Relaxed structures from a DFT study of Pt on Mo's site in free-standing monolayer 2H-MoSe2

They can include metastable forms and reference structures, such as a clean host or a free molecule. Learned potentials proposed many of the starting structures, and made any amorphous part.

A slab (Mo35PtSe72, charge -2), relaxed in HSE06:
108
Lattice="19.6876 0 0 -9.8438 17.05 0 0 0 19" pbc="T T F"
Se -8.032 16.003 7.644
Se -6.505 13.208 7.787
Se -3.245 13.239 7.845
Se -4.848 16.078 7.787
Se 3.263 1.94 7.871
Se 6.574 1.894 7.863
Se 9.86 1.893 7.887
Se 13.15 1.888 7.933
Se -1.636 4.748 7.939
Se 8.205 4.737 7.88
Se 11.497 4.728 7.899
Se 14.783 4.717 7.933
Se 1.63 4.804 7.886
Se 4.913 4.753 7.885
Se -3.274 7.574 7.899
Se -0.003 7.587 7.909
Se 3.276 7.597 7.884
Se 6.559 7.579 7.878
Se 9.843 7.574 7.88
Se 13.134 7.564 7.887
Se -4.901 10.398 7.86
Se -1.628 10.412 7.876
Se 1.637 10.421 7.884
Se 4.902 10.412 7.884
Se 8.183 10.417 7.884
Se 11.49 10.408 7.863
Se 6.497 13.235 7.885
Se 0.013 13.253 7.876
Se 3.271 13.258 7.909
Se 9.795 13.252 7.87
Se -1.612 16.094 7.86
Se 1.647 16.098 7.899
Se 4.913 16.092 7.938
Se 16.443 1.873 8.023
Se 0.054 1.885 8.099
Se 8.238 16.06 8.1
Mo -8.133 14.145 9.402
Mo -6.474 17.019 9.403
Mo 4.94 2.843 9.512
Mo 8.209 2.838 9.522
Mo 3.276 5.726 9.544
Mo 6.563 5.688 9.527
Mo 9.845 5.682 9.532
Mo -4.917 8.528 9.533
Mo -1.643 8.543 9.547
Mo 1.643 8.544 9.545
Mo 4.917 8.527 9.533
Mo 8.198 8.521 9.527
Mo 11.49 8.521 9.522
Mo 6.522 11.349 9.543
Mo 9.851 11.349 9.511
Mo -6.531 11.353 9.498
Mo -3.269 11.359 9.513
Mo -0.001 11.366 9.533
Mo 3.266 11.354 9.545
Mo -4.895 14.192 9.462
Mo -1.629 14.2 9.513
Mo 1.624 14.2 9.547
Mo -3.255 17.028 9.499
Mo -0.001 17.043 9.533
Mo 11.485 2.837 9.553
Mo 14.762 2.843 9.605
Mo 1.726 3.008 9.595
Mo -3.279 5.712 9.576
Mo -0.001 5.722 9.583
Mo 13.128 5.684 9.553
Mo 8.102 14.049 9.595
Mo 4.888 14.188 9.582
Mo 3.257 17.033 9.576
Mo -1.63 2.959 9.664
Mo 6.465 16.981 9.663
Pt 19.105 0.336 9.852
Se -8.382 16.205 10.844
Se 3.315 1.833 11.135
Se -6.548 13.277 11.123
Se -3.287 13.264 11.146
Se 9.913 13.261 11.135
Se -4.929 16.08 11.124
Se 6.565 1.875 11.156
Se 9.83 1.889 11.184
Se 13.1 1.889 11.223
Se 4.927 4.73 11.17
Se 8.199 4.731 11.173
Se 11.476 4.741 11.192
Se 14.757 4.759 11.223
Se -3.29 7.617 11.205
Se 0.001 7.625 11.207
Se 3.29 7.605 11.195
Se 6.565 7.575 11.179
Se 9.845 7.582 11.173
Se 13.122 7.592 11.184
Se -4.916 10.433 11.169
Se -1.647 10.439 11.185
Se 1.628 10.426 11.196
Se 4.903 10.397 11.194
Se 8.211 10.417 11.169
Se 11.501 10.426 11.156
Se 3.24 13.236 11.207
Se -0.02 13.256 11.185
Se -1.65 16.09 11.169
Se 1.602 16.089 11.204
Se 16.386 1.905 11.271
Se -1.654 4.845 11.274
Se 1.674 4.843 11.264
Se 6.486 13.177 11.264
Se 4.821 16.059 11.273
Se 0.056 2.128 11.356
Se 8.029 15.936 11.355

A slab (Mo35PtSe72, charge +2, net moment 2 μB), relaxed in HSE06:
108
Lattice="19.6876 0 0 -9.8438 17.05 0 0 0 19" pbc="T T F"
Se -8.014 15.985 7.738
Se -4.903 10.393 7.85
Se 8.199 10.407 7.848
Se 11.487 10.397 7.841
Se -6.495 13.191 7.816
Se -3.246 13.239 7.843
Se 9.849 13.238 7.829
Se 6.552 13.255 7.833
Se -4.864 16.081 7.839
Se 4.888 16.105 7.829
Se 8.147 16.118 7.842
Se 3.248 1.901 7.874
Se 6.553 1.9 7.856
Se 9.829 1.901 7.857
Se 13.099 1.909 7.862
Se 16.37 1.944 7.877
Se 1.621 4.737 7.879
Se 4.909 4.729 7.871
Se 8.189 4.736 7.862
Se 11.468 4.741 7.861
Se -1.651 4.756 7.869
Se 14.745 4.756 7.869
Se -3.282 7.575 7.865
Se 0.001 7.572 7.879
Se 3.279 7.567 7.872
Se 6.555 7.57 7.859
Se 9.833 7.571 7.856
Se 13.117 7.574 7.856
Se -1.626 10.407 7.859
Se 1.648 10.412 7.861
Se 4.924 10.413 7.86
Se 0.014 13.255 7.855
Se 3.284 13.26 7.858
Se -1.626 16.101 7.853
Se 1.634 16.108 7.856
Se -0.049 1.839 8.028
Pt 10.01 16.699 9.369
Mo 6.574 0.001 9.504
Mo 9.842 0.006 9.51
Mo 13.115 0.005 9.509
Mo 16.311 0.043 9.501
Mo 4.912 2.828 9.518
Mo 8.189 2.84 9.513
Mo 11.461 2.848 9.514
Mo 14.726 2.866 9.524
Mo -0.01 5.679 9.541
Mo 3.271 5.672 9.53
Mo 6.552 5.681 9.518
Mo 9.829 5.684 9.513
Mo 13.105 5.693 9.517
Mo 16.394 5.696 9.528
Mo -1.643 8.523 9.52
Mo 1.645 8.524 9.522
Mo 4.926 8.52 9.516
Mo 8.195 8.522 9.508
Mo 11.477 8.521 9.506
Mo 14.761 8.517 9.512
Mo 13.137 11.339 9.495
Mo -3.269 11.355 9.505
Mo 0.01 11.363 9.512
Mo 3.288 11.365 9.51
Mo 6.571 11.376 9.502
Mo 9.85 11.355 9.488
Mo -8.124 14.156 9.457
Mo -4.891 14.178 9.49
Mo -1.628 14.203 9.505
Mo 1.645 14.213 9.508
Mo 4.934 14.22 9.501
Mo 8.187 14.207 9.475
Mo -6.522 17.004 9.487
Mo 1.625 2.879 9.556
Mo 17.963 2.927 9.574
Se -6.524 13.219 11.147
Se 9.86 13.264 11.116
Se -8.107 16.028 11.125
Se -4.882 16.071 11.147
Se 8.224 16.18 11.071
Se 3.267 1.866 11.165
Se 6.558 1.888 11.168
Se 9.828 1.896 11.167
Se 13.089 1.9 11.169
Se 16.341 1.915 11.189
Se 4.92 4.725 11.174
Se 8.193 4.735 11.168
Se 11.464 4.741 11.169
Se -1.668 4.798 11.226
Se 1.634 4.761 11.209
Se 14.735 4.759 11.178
Se -3.292 7.591 11.175
Se 0 7.591 11.177
Se 3.286 7.579 11.173
Se 6.563 7.577 11.17
Se 9.835 7.579 11.162
Se 13.111 7.584 11.167
Se -4.914 10.408 11.158
Se -1.633 10.42 11.166
Se 1.65 10.424 11.169
Se 4.933 10.425 11.16
Se 8.21 10.422 11.152
Se 11.482 10.414 11.152
Se -3.26 13.246 11.156
Se 0.011 13.26 11.161
Se 3.291 13.265 11.154
Se 6.577 13.276 11.154
Se -1.632 16.098 11.159
Se 1.635 16.105 11.162
Se 4.898 16.098 11.176
Se -0.054 2.046 11.262

A slab (Mo35PtSe72, charge +1, net moment 1 μB), relaxed in HSE06:
108
Lattice="19.6876 0 0 -9.8438 17.05 0 0 0 19" pbc="T T F"
Se -7.961 15.953 7.618
Se -6.471 13.166 7.744
Se 9.849 13.215 7.743
Se 8.09 16.084 7.717
Se 6.535 1.905 7.838
Se 9.829 1.901 7.835
Se 13.114 1.913 7.845
Se 8.185 4.727 7.836
Se 11.472 4.732 7.837
Se -3.274 7.573 7.836
Se 3.272 7.57 7.841
Se 6.548 7.556 7.824
Se 9.833 7.555 7.816
Se 13.125 7.559 7.823
Se -4.892 10.381 7.802
Se -1.622 10.406 7.823
Se 1.643 10.413 7.825
Se 4.914 10.405 7.81
Se 8.191 10.39 7.789
Se 11.494 10.379 7.783
Se -3.236 13.237 7.797
Se 6.529 13.233 7.761
Se 0.014 13.258 7.817
Se 3.275 13.26 7.812
Se -4.849 16.083 7.792
Se -1.624 16.106 7.822
Se 1.632 16.113 7.825
Se 4.876 16.111 7.783
Se 3.197 1.916 7.886
Se 16.412 1.964 7.88
Se -1.641 4.746 7.893
Se 1.611 4.726 7.903
Se 4.897 4.721 7.852
Se 14.756 4.748 7.853
Se 0.001 7.572 7.856
Se -0.044 1.816 8.077
Pt 9.987 16.543 9.191
Mo 16.315 0.032 9.446
Mo 9.849 11.344 9.415
Mo 13.142 11.329 9.435
Mo 6.566 11.368 9.442
Mo -8.109 14.138 9.36
Mo -4.889 14.169 9.433
Mo 4.932 14.214 9.444
Mo 8.172 14.194 9.378
Mo -6.524 16.987 9.427
Mo 9.841 0.003 9.482
Mo 13.116 0.002 9.477
Mo 4.895 2.827 9.507
Mo 8.184 2.836 9.489
Mo 11.464 2.843 9.491
Mo 14.74 2.862 9.514
Mo -0.01 5.713 9.545
Mo 3.279 5.694 9.51
Mo 6.548 5.674 9.49
Mo 9.829 5.677 9.482
Mo 13.108 5.686 9.492
Mo 16.387 5.713 9.512
Mo -1.641 8.533 9.493
Mo 1.643 8.535 9.494
Mo 4.924 8.524 9.477
Mo 8.195 8.515 9.461
Mo 11.478 8.514 9.46
Mo 14.764 8.518 9.475
Mo -3.268 11.356 9.461
Mo 0.01 11.37 9.475
Mo 3.287 11.368 9.466
Mo -1.627 14.203 9.467
Mo 1.645 14.214 9.47
Mo -3.271 17.046 9.472
Mo 1.59 2.896 9.626
Mo 17.994 2.929 9.622
Se 8.271 16.189 10.949
Se 9.859 13.268 11.018
Se -8.143 16.027 11.013
Se 6.549 1.88 11.142
Se 9.827 1.892 11.141
Se 13.095 1.89 11.145
Se 8.192 4.732 11.139
Se 11.464 4.739 11.141
Se -3.295 7.609 11.15
Se 3.292 7.601 11.146
Se 6.563 7.58 11.128
Se 9.834 7.581 11.119
Se 13.109 7.587 11.128
Se -4.919 10.414 11.112
Se -1.636 10.434 11.13
Se 1.653 10.438 11.132
Se 4.938 10.432 11.112
Se 8.214 10.426 11.09
Se 11.477 10.418 11.09
Se -6.536 13.217 11.077
Se -3.267 13.247 11.109
Se 0.011 13.264 11.124
Se 3.299 13.267 11.107
Se 6.59 13.276 11.083
Se -4.897 16.057 11.095
Se -1.637 16.094 11.127
Se 1.638 16.101 11.13
Se 4.913 16.086 11.126
Se 3.257 1.835 11.158
Se 16.356 1.889 11.18
Se 4.916 4.726 11.154
Se -1.682 4.838 11.219
Se 1.653 4.818 11.209
Se 14.737 4.758 11.16
Se 0 7.625 11.165
Se -0.039 2.172 11.382

A slab (Mo35PtSe72, charge +1, net moment 3 μB), relaxed in HSE06:
108
Lattice="19.6876 0 0 -9.8438 17.05 0 0 0 19" pbc="T T F"
Se 6.576 1.898 7.849
Se 9.847 1.898 7.846
Se 13.117 1.898 7.849
Se 4.932 4.746 7.849
Se 8.208 4.739 7.848
Se 11.485 4.739 7.849
Se 14.761 4.746 7.849
Se -1.639 4.777 7.826
Se 1.645 4.776 7.826
Se -3.282 7.586 7.848
Se 3.288 7.586 7.848
Se 6.567 7.578 7.846
Se 9.847 7.577 7.849
Se 13.126 7.578 7.846
Se -4.915 10.414 7.848
Se -1.636 10.422 7.846
Se 1.642 10.422 7.846
Se 4.92 10.414 7.848
Se 8.202 10.411 7.849
Se 11.491 10.41 7.849
Se -6.527 13.242 7.826
Se 6.533 13.242 7.826
Se 0.003 13.26 7.846
Se -4.885 16.086 7.826
Se -1.63 16.104 7.848
Se 1.635 16.104 7.848
Se 4.89 16.086 7.825
Se 0.003 1.933 7.895
Se 3.301 1.906 7.855
Se 16.393 1.906 7.855
Se 0.003 7.592 7.851
Se 9.847 13.243 7.855
Se -3.268 13.256 7.851
Se 3.273 13.256 7.851
Se -8.169 16.085 7.894
Se 8.175 16.086 7.896
Pt 0.004 0.002 9.502
Mo 3.38 0 9.5
Mo 9.846 0.005 9.5
Mo 16.312 0 9.5
Mo 8.211 2.844 9.5
Mo 11.482 2.844 9.5
Mo -1.685 2.928 9.5
Mo 1.691 2.927 9.5
Mo 4.941 2.853 9.5
Mo 14.752 2.853 9.5
Mo -3.279 5.695 9.5
Mo 0.003 5.694 9.5
Mo 3.284 5.695 9.5
Mo 6.569 5.689 9.5
Mo 9.847 5.685 9.5
Mo 13.125 5.689 9.5
Mo -4.922 8.525 9.5
Mo -1.641 8.532 9.5
Mo 1.647 8.532 9.5
Mo 4.928 8.525 9.5
Mo 8.204 8.522 9.5
Mo 11.489 8.521 9.5
Mo 9.847 11.349 9.5
Mo -6.551 11.363 9.5
Mo -3.275 11.362 9.5
Mo 0.003 11.368 9.5
Mo 3.281 11.362 9.5
Mo 6.557 11.363 9.5
Mo -8.151 14.127 9.5
Mo 8.157 14.127 9.5
Mo -4.911 14.205 9.5
Mo -1.631 14.21 9.5
Mo 1.637 14.21 9.5
Mo 4.917 14.205 9.5
Mo -3.27 17.046 9.5
Mo 3.275 17.046 9.5
Se 0.002 1.933 11.106
Se 3.301 1.906 11.146
Se 16.392 1.906 11.146
Se 0.003 7.592 11.149
Se 9.847 13.243 11.146
Se -3.268 13.256 11.149
Se 3.273 13.256 11.149
Se -8.168 16.086 11.106
Se 8.175 16.086 11.105
Se 6.577 1.898 11.151
Se 9.847 1.898 11.154
Se 13.117 1.898 11.151
Se 4.932 4.746 11.151
Se 8.208 4.739 11.151
Se 11.485 4.739 11.151
Se 14.761 4.746 11.151
Se -1.64 4.777 11.175
Se 1.645 4.776 11.174
Se -3.282 7.586 11.152
Se 3.288 7.586 11.152
Se 6.567 7.578 11.154
Se 9.847 7.576 11.151
Se 13.126 7.578 11.154
Se -4.915 10.414 11.152
Se -1.636 10.422 11.154
Se 1.642 10.422 11.153
Se 4.92 10.414 11.152
Se 8.202 10.41 11.151
Se 11.491 10.41 11.151
Se -6.527 13.241 11.174
Se 6.533 13.242 11.174
Se 0.003 13.26 11.153
Se -4.885 16.086 11.174
Se -1.63 16.104 11.152
Se 1.635 16.104 11.152
Se 4.89 16.086 11.174

A slab (Mo35PtSe72, net moment 2 μB), relaxed in HSE06:
108
Lattice="19.6876 0 0 -9.8438 17.05 0 0 0 19" pbc="T T F"
Se -7.993 16.033 7.647
Se 7.993 16.033 7.646
Se -6.487 13.201 7.731
Se 6.488 13.201 7.731
Se 9.844 13.232 7.725
Se 6.563 1.911 7.827
Se 9.844 1.904 7.821
Se 13.125 1.911 7.827
Se 4.916 4.744 7.838
Se 8.201 4.738 7.823
Se 11.487 4.738 7.823
Se 14.772 4.744 7.838
Se -3.27 7.571 7.827
Se 0 7.566 7.847
Se 3.27 7.571 7.827
Se 6.555 7.566 7.811
Se 9.844 7.567 7.803
Se 13.133 7.566 7.811
Se -4.898 10.394 7.793
Se -1.629 10.405 7.812
Se 1.63 10.405 7.812
Se 4.898 10.394 7.792
Se 8.19 10.396 7.772
Se 11.498 10.396 7.772
Se -3.247 13.245 7.791
Se 3.247 13.245 7.791
Se 0 13.253 7.804
Se -4.833 16.092 7.756
Se -1.619 16.106 7.808
Se 1.619 16.106 7.807
Se 4.833 16.092 7.756
Se 3.248 1.95 7.865
Se 16.44 1.95 7.864
Se -1.623 4.728 7.885
Se 1.623 4.728 7.885
Se 0 1.765 8.087
Pt 9.843 16.459 9.156
Mo -8.119 14.171 9.343
Mo 8.119 14.171 9.343
Mo 3.412 -0.001 9.411
Mo 16.276 -0.001 9.411
Mo 8.202 8.526 9.445
Mo 11.486 8.526 9.445
Mo -6.547 11.355 9.422
Mo 6.547 11.355 9.422
Mo 9.844 11.359 9.396
Mo -4.899 14.194 9.42
Mo 4.899 14.194 9.42
Mo 9.844 0.003 9.467
Mo 8.208 2.845 9.475
Mo 11.48 2.845 9.475
Mo 4.932 2.854 9.492
Mo 14.756 2.854 9.492
Mo -3.286 5.705 9.498
Mo 0 5.705 9.534
Mo 3.287 5.706 9.498
Mo 6.565 5.689 9.476
Mo 9.844 5.686 9.468
Mo 13.122 5.689 9.476
Mo -4.92 8.525 9.463
Mo -1.641 8.532 9.482
Mo 1.641 8.532 9.482
Mo 4.92 8.525 9.463
Mo -3.272 11.359 9.45
Mo 0 11.367 9.463
Mo 3.273 11.359 9.45
Mo -1.629 14.207 9.454
Mo 1.63 14.207 9.454
Mo -3.256 17.044 9.459
Mo 3.256 17.044 9.458
Mo -1.658 2.909 9.606
Mo 1.658 2.909 9.607
Se -8.189 16.135 10.932
Se 8.188 16.134 10.932
Se 9.844 13.293 10.988
Se 3.311 1.864 11.146
Se 6.578 1.887 11.124
Se 9.844 1.896 11.125
Se 13.11 1.887 11.124
Se 16.377 1.864 11.146
Se 4.935 4.748 11.141
Se 8.209 4.742 11.124
Se 11.479 4.742 11.124
Se 14.753 4.748 11.141
Se -3.292 7.604 11.135
Se 3.292 7.604 11.135
Se 6.572 7.592 11.113
Se 9.844 7.592 11.103
Se 13.116 7.592 11.113
Se -4.926 10.427 11.098
Se -1.643 10.433 11.119
Se 1.643 10.433 11.119
Se 4.926 10.427 11.098
Se 8.212 10.438 11.07
Se 11.476 10.438 11.07
Se -6.558 13.257 11.061
Se -3.279 13.256 11.092
Se 0 13.261 11.112
Se 3.279 13.256 11.092
Se 6.558 13.257 11.06
Se -4.884 16.068 11.104
Se -1.63 16.095 11.115
Se 1.631 16.095 11.115
Se 4.884 16.068 11.104
Se -1.664 4.813 11.202
Se 1.664 4.814 11.202
Se 0 7.618 11.152
Se 0.001 2.128 11.354

A slab (Mo35PtSe72, charge +2, net moment 2 μB), relaxed in rev-vdW-DF2:
108
Lattice="19.8217 0 0 -9.9108 17.1661 0 0 0 19" pbc="T T F"
Se 3.296 1.903 7.83
Se 6.605 1.909 7.824
Se 9.904 1.91 7.822
Se 13.197 1.913 7.825
Se 16.485 1.935 7.819
Se -0.039 1.993 7.843
Se -1.663 4.82 7.798
Se 1.65 4.797 7.814
Se 4.956 4.766 7.824
Se 8.255 4.766 7.824
Se 11.553 4.769 7.824
Se 14.849 4.783 7.824
Se -3.31 7.638 7.825
Se 0.002 7.644 7.827
Se 3.309 7.632 7.826
Se 6.606 7.622 7.822
Se 9.906 7.621 7.824
Se 13.209 7.626 7.821
Se -4.951 10.48 7.825
Se -1.646 10.494 7.824
Se 1.659 10.496 7.825
Se 4.964 10.49 7.827
Se 8.256 10.472 7.825
Se 11.566 10.468 7.824
Se -6.568 13.316 7.798
Se -3.29 13.346 7.827
Se 9.918 13.309 7.819
Se 0.008 13.355 7.825
Se 3.313 13.357 7.832
Se 6.604 13.352 7.8
Se -8.206 16.136 7.843
Se -4.932 16.196 7.814
Se -1.647 16.215 7.826
Se 1.656 16.22 7.827
Se 4.954 16.209 7.8
Se 8.316 16.245 7.92
Mo 6.606 0.002 9.5
Mo 9.912 0.009 9.5
Mo 13.226 0.002 9.5
Mo 16.443 0.037 9.5
Pt 0.18 0.105 9.5
Mo 1.65 2.908 9.5
Mo 4.952 2.859 9.5
Mo 8.254 2.86 9.5
Mo 11.55 2.862 9.5
Mo 14.841 2.878 9.5
Mo 18.086 2.956 9.5
Mo -3.311 5.732 9.5
Mo -0.006 5.731 9.5
Mo 3.305 5.72 9.5
Mo 6.603 5.718 9.5
Mo 9.904 5.718 9.5
Mo 13.203 5.727 9.5
Mo -1.655 8.589 9.5
Mo 1.658 8.589 9.5
Mo 4.964 8.58 9.5
Mo 8.254 8.571 9.5
Mo 11.561 8.571 9.5
Mo 14.858 8.578 9.5
Mo -6.603 11.433 9.5
Mo -3.3 11.439 9.5
Mo 0.006 11.448 9.5
Mo 3.313 11.445 9.5
Mo 9.913 11.414 9.5
Mo 6.615 11.453 9.5
Mo 8.254 14.221 9.5
Mo 11.603 14.185 9.5
Mo -4.951 14.295 9.5
Mo -1.644 14.308 9.5
Mo 1.657 14.313 9.5
Mo 4.98 14.319 9.5
Mo -6.567 17.141 9.5
Se 8.316 16.246 11.079
Se 3.296 1.903 11.17
Se 6.605 1.909 11.176
Se 9.904 1.91 11.179
Se 13.197 1.913 11.175
Se 16.485 1.935 11.181
Se -0.039 1.993 11.156
Se -1.663 4.82 11.202
Se 1.65 4.796 11.186
Se 4.956 4.766 11.176
Se 8.255 4.766 11.176
Se 11.553 4.769 11.176
Se 14.849 4.783 11.176
Se -3.31 7.638 11.175
Se 0.002 7.644 11.173
Se 3.309 7.633 11.174
Se 6.606 7.622 11.179
Se 9.906 7.621 11.176
Se 13.209 7.626 11.179
Se -4.951 10.48 11.175
Se -1.646 10.494 11.176
Se 1.659 10.496 11.175
Se 4.964 10.491 11.173
Se 8.255 10.472 11.175
Se 11.566 10.468 11.176
Se -6.568 13.316 11.202
Se -3.29 13.346 11.173
Se 9.918 13.309 11.181
Se 0.009 13.355 11.175
Se 3.313 13.357 11.168
Se 6.604 13.352 11.2
Se -8.206 16.136 11.156
Se -4.932 16.196 11.186
Se -1.646 16.215 11.174
Se 1.656 16.22 11.173
Se 4.954 16.209 11.2

A slab (Mo35PtSe72, charge +1, net moment 1 μB), relaxed in rev-vdW-DF2:
108
Lattice="19.8217 0 0 -9.9108 17.1661 0 0 0 19" pbc="T T F"
Se 8.023 16.07 7.605
Se -6.575 13.319 7.747
Se 6.522 13.26 7.731
Se 9.904 13.304 7.732
Se -8.129 16.184 7.694
Se 6.613 1.928 7.83
Se 9.922 1.914 7.819
Se 13.239 1.92 7.824
Se 4.962 4.779 7.838
Se 8.268 4.765 7.823
Se 11.577 4.76 7.821
Se 14.886 4.756 7.835
Se -3.295 7.622 7.824
Se -0.001 7.621 7.843
Se 3.295 7.624 7.823
Se 6.605 7.611 7.809
Se 9.918 7.607 7.803
Se 13.226 7.608 7.809
Se 8.248 10.449 7.771
Se -4.948 10.475 7.796
Se -1.654 10.484 7.811
Se 1.633 10.478 7.809
Se 4.926 10.453 7.79
Se 11.572 10.459 7.775
Se 3.261 13.331 7.785
Se -3.297 13.351 7.797
Se -0.013 13.35 7.804
Se -4.915 16.222 7.772
Se -1.646 16.225 7.811
Se 1.636 16.218 7.808
Se 4.889 16.197 7.781
Se 16.596 1.931 7.869
Se 3.294 1.973 7.859
Se -1.625 4.754 7.891
Se 1.65 4.773 7.88
Se 0.041 1.824 8.062
Pt 9.787 16.644 9.202
Mo 6.592 11.408 9.446
Mo 9.904 11.42 9.425
Mo 8.169 14.237 9.372
Mo -8.228 14.288 9.388
Mo 4.929 14.27 9.443
Mo 6.571 17.12 9.438
Mo 3.391 0.042 9.456
Mo 6.61 0.004 9.486
Mo 9.912 0.006 9.49
Mo 13.205 0 9.481
Mo 4.974 2.881 9.521
Mo 8.275 2.862 9.499
Mo 11.577 2.856 9.497
Mo 14.89 2.851 9.515
Mo -3.307 5.735 9.516
Mo 3.321 5.748 9.52
Mo 6.62 5.724 9.5
Mo 9.922 5.715 9.491
Mo 13.225 5.713 9.498
Mo -1.656 8.592 9.501
Mo 1.651 8.591 9.502
Mo 4.956 8.575 9.484
Mo 8.263 8.571 9.469
Mo 11.568 8.572 9.47
Mo 14.863 8.582 9.484
Mo -3.311 11.446 9.474
Mo -0.009 11.448 9.484
Mo 3.291 11.435 9.47
Mo 13.209 11.442 9.451
Mo -4.967 14.31 9.452
Mo -1.656 14.312 9.478
Mo 1.639 14.303 9.475
Mo -1.609 2.908 9.637
Mo 1.702 2.939 9.628
Mo 0.01 5.747 9.554
Se 8.207 16.145 11.048
Se -8.31 16.288 10.99
Se -4.972 10.502 11.143
Se 4.952 10.486 11.143
Se 8.265 10.488 11.123
Se 11.551 10.495 11.123
Se 3.292 13.341 11.14
Se 6.585 13.311 11.111
Se -6.635 13.363 11.114
Se -3.321 13.358 11.138
Se 9.895 13.357 11.051
Se 4.936 16.171 11.126
Se 3.35 1.901 11.215
Se 6.632 1.905 11.175
Se 9.924 1.906 11.172
Se 13.224 1.895 11.173
Se 16.534 1.851 11.192
Se 4.98 4.788 11.192
Se 8.276 4.77 11.172
Se 11.571 4.765 11.17
Se 14.868 4.762 11.185
Se -1.67 4.851 11.238
Se 1.692 4.864 11.25
Se 6.62 7.638 11.16
Se 9.918 7.631 11.151
Se 13.212 7.632 11.159
Se -3.315 7.653 11.176
Se -0.001 7.674 11.195
Se 3.315 7.659 11.18
Se -1.665 10.509 11.161
Se 1.647 10.506 11.161
Se -0.01 13.356 11.155
Se -4.949 16.197 11.154
Se -1.652 16.213 11.16
Se 1.648 16.206 11.158
Se 0.034 2.168 11.395

A slab (Mo35PtSe72, net moment 2 μB), relaxed in rev-vdW-DF2:
108
Lattice="19.8217 0 0 -9.9108 17.1661 0 0 0 19" pbc="T T F"
Se -8.048 16.145 7.632
Se 8.046 16.144 7.63
Se -6.537 13.292 7.72
Se 6.536 13.292 7.72
Se 9.911 13.322 7.715
Se -4.874 16.203 7.745
Se 4.873 16.203 7.745
Se 6.605 1.923 7.814
Se 9.911 1.915 7.807
Se 13.216 1.923 7.814
Se 3.271 1.96 7.846
Se 16.549 1.959 7.845
Se 4.949 4.774 7.824
Se 8.257 4.768 7.81
Se 11.565 4.768 7.811
Se 14.873 4.775 7.825
Se -3.293 7.621 7.814
Se -0.001 7.615 7.834
Se 3.292 7.621 7.812
Se 6.6 7.617 7.798
Se 9.911 7.617 7.792
Se 13.222 7.617 7.799
Se -4.933 10.465 7.781
Se -1.642 10.476 7.799
Se 1.641 10.476 7.798
Se 4.932 10.465 7.78
Se 8.247 10.466 7.761
Se 11.575 10.466 7.762
Se -3.272 13.336 7.779
Se -0.001 13.344 7.79
Se 3.271 13.337 7.778
Se -1.633 16.217 7.795
Se 1.632 16.217 7.795
Se -1.634 4.756 7.87
Se 1.634 4.755 7.87
Se 0 1.778 8.064
Pt 9.909 16.576 9.166
Mo 3.429 0.007 9.424
Mo 16.394 0.007 9.424
Mo -6.594 11.432 9.435
Mo 6.594 11.431 9.433
Mo 9.911 11.434 9.408
Mo -8.18 14.269 9.356
Mo -4.938 14.293 9.431
Mo 4.937 14.292 9.43
Mo 8.179 14.269 9.355
Mo 9.911 0.004 9.477
Mo 4.963 2.872 9.501
Mo 8.263 2.862 9.484
Mo 11.558 2.862 9.484
Mo 14.859 2.872 9.501
Mo -3.308 5.741 9.506
Mo 0 5.739 9.542
Mo 3.308 5.742 9.505
Mo 6.609 5.726 9.485
Mo 9.911 5.723 9.478
Mo 13.213 5.725 9.486
Mo -4.954 8.581 9.473
Mo -1.653 8.589 9.491
Mo 1.652 8.589 9.49
Mo 4.954 8.582 9.471
Mo 8.257 8.582 9.456
Mo 11.564 8.582 9.457
Mo -3.297 11.437 9.46
Mo 0 11.445 9.472
Mo 3.296 11.437 9.459
Mo -1.642 14.304 9.464
Mo 1.641 14.304 9.464
Mo -3.285 17.16 9.468
Mo 3.284 17.16 9.468
Mo -1.672 2.919 9.611
Mo 1.671 2.921 9.613
Se 9.91 13.381 11.024
Se -8.247 16.25 10.971
Se 8.244 16.248 10.973
Se 6.615 7.642 11.145
Se 9.91 7.641 11.136
Se 13.206 7.642 11.146
Se -4.96 10.497 11.131
Se 1.654 10.504 11.15
Se 4.959 10.497 11.13
Se 8.267 10.507 11.104
Se 11.553 10.507 11.105
Se -6.607 13.349 11.095
Se -3.303 13.348 11.123
Se 3.302 13.347 11.123
Se 6.605 13.348 11.095
Se 0 13.352 11.144
Se -4.923 16.18 11.136
Se -1.644 16.206 11.146
Se 1.644 16.206 11.146
Se 4.923 16.179 11.135
Se 3.333 1.877 11.18
Se 6.62 1.9 11.155
Se 9.91 1.907 11.157
Se 13.201 1.899 11.156
Se 16.489 1.876 11.18
Se -1.674 4.838 11.231
Se 1.675 4.841 11.231
Se 4.967 4.778 11.171
Se 8.263 4.773 11.155
Se 11.558 4.772 11.156
Se 14.855 4.778 11.173
Se -3.313 7.652 11.166
Se 0 7.666 11.182
Se 3.313 7.653 11.165
Se -1.654 10.504 11.15
Se 0.001 2.125 11.37
